Relaxed structures: Al2TeSe4

Biaxial strain was applied to Al2TeSe4 in the (001) plane. Positive strain is tensile. Indices refer to the conventional cell of the ordered crystal (I4/m). The atoms and the rest of the lattice relaxed, so that the only stress is the imposed one.

Al2TeSe4 (I4/m), -1% biaxial strain in the (001) plane, relaxed in r2SCAN (VASP):
{"group": "I4/m", "cell": {"a": 7.611, "c": 6.384}, "sites": [["Al", "4d", 0, 0.5, 0.25], ["Se", "8h", 0.1676, 0.3317, 0.5], ["Te", "2a", 0, 0, 0]]}

Al2TeSe4 (I4/m), -1% biaxial strain in the (001) plane, relaxed in PBEsol (VASP):
{"group": "I4/m", "cell": {"a": 7.364, "c": 6.366}, "sites": [["Al", "4d", 0, 0.5, 0.25], ["Se", "8h", 0.1654, 0.3154, 0.5], ["Te", "2a", 0, 0, 0]]}

Al2TeSe4 (I4/m), -1% biaxial strain in the (001) plane, relaxed in LDA (GPAW):
{"group": "I4/m", "cell": {"a": 7.248, "c": 6.314}, "sites": [["Al", "4d", 0, 0.5, 0.25], ["Se", "8h", 0.1645, 0.3114, 0.5], ["Te", "2a", 0, 0, 0]]}

Al2TeSe4 (I4/m), +1% biaxial strain in the (001) plane, relaxed in r2SCAN (VASP):
{"group": "I4/m", "cell": {"a": 7.765, "c": 6.347}, "sites": [["Al", "4d", 0, 0.5, 0.25], ["Se", "8h", 0.16, 0.6706, 0], ["Te", "2a", 0, 0, 0]]}

Al2TeSe4 (I4/m), +1% biaxial strain in the (001) plane, relaxed in PBEsol (VASP):
{"group": "I4/m", "cell": {"a": 7.513, "c": 6.331}, "sites": [["Al", "4d", 0, 0.5, 0.25], ["Se", "8h", 0.1684, 0.3234, 0.5], ["Te", "2a", 0, 0, 0]]}

Al2TeSe4 (I4/m), +1% biaxial strain in the (001) plane, relaxed in LDA (GPAW):
{"group": "I4/m", "cell": {"a": 7.394, "c": 6.276}, "sites": [["Al", "4d", 0, 0.5, 0.25], ["Se", "8h", 0.1675, 0.3191, 0.5], ["Te", "2a", 0, 0, 0]]}

Al2TeSe4 (I4/m), +2% biaxial strain in the (001) plane, relaxed in r2SCAN (VASP):
{"group": "I4/m", "cell": {"a": 7.842, "c": 6.329}, "sites": [["Al", "4d", 0, 0.5, 0.25], ["Se", "8h", 0.1558, 0.3279, 0], ["Te", "2a", 0, 0, 0]]}

Al2TeSe4 (I4/m), +2% biaxial strain in the (001) plane, relaxed in PBEsol (VASP):
{"group": "I4/m", "cell": {"a": 7.587, "c": 6.314}, "sites": [["Al", "4d", 0, 0.5, 0.25], ["Se", "8h", 0.1699, 0.3275, 0.5], ["Te", "2a", 0, 0, 0]]}

Al2TeSe4 (I4/m), +2% biaxial strain in the (001) plane, relaxed in LDA (GPAW):
{"group": "I4/m", "cell": {"a": 7.468, "c": 6.257}, "sites": [["Al", "4d", 0, 0.5, 0.25], ["Se", "8h", 0.169, 0.3231, 0.5], ["Te", "2a", 0, 0, 0]]}

Al2TeSe4 (I4/m), +2% biaxial strain in the (001) plane, other dimensions held, relaxed in r2SCAN (VASP):
{"group": "I4/m", "cell": {"a": 7.842, "c": 6.365}, "sites": [["Al", "4d", 0, 0.5, 0.25], ["Se", "8h", 0.1553, 0.3282, 0], ["Te", "2a", 0, 0, 0]]}

Al2TeSe4 (I4/m), +2% biaxial strain in the (001) plane, other dimensions held, relaxed in PBEsol (VASP):
{"group": "I4/m", "cell": {"a": 7.587, "c": 6.348}, "sites": [["Al", "4d", 0, 0.5, 0.25], ["Se", "8h", 0.1697, 0.328, 0.5], ["Te", "2a", 0, 0, 0]]}

Al2TeSe4 (I4/m), +2% biaxial strain in the (001) plane, other dimensions held, relaxed in LDA (GPAW):
{"group": "I4/m", "cell": {"a": 7.468, "c": 6.295}, "sites": [["Al", "4d", 0, 0.5, 0.25], ["Se", "8h", 0.1687, 0.3236, 0.5], ["Te", "2a", 0, 0, 0]]}
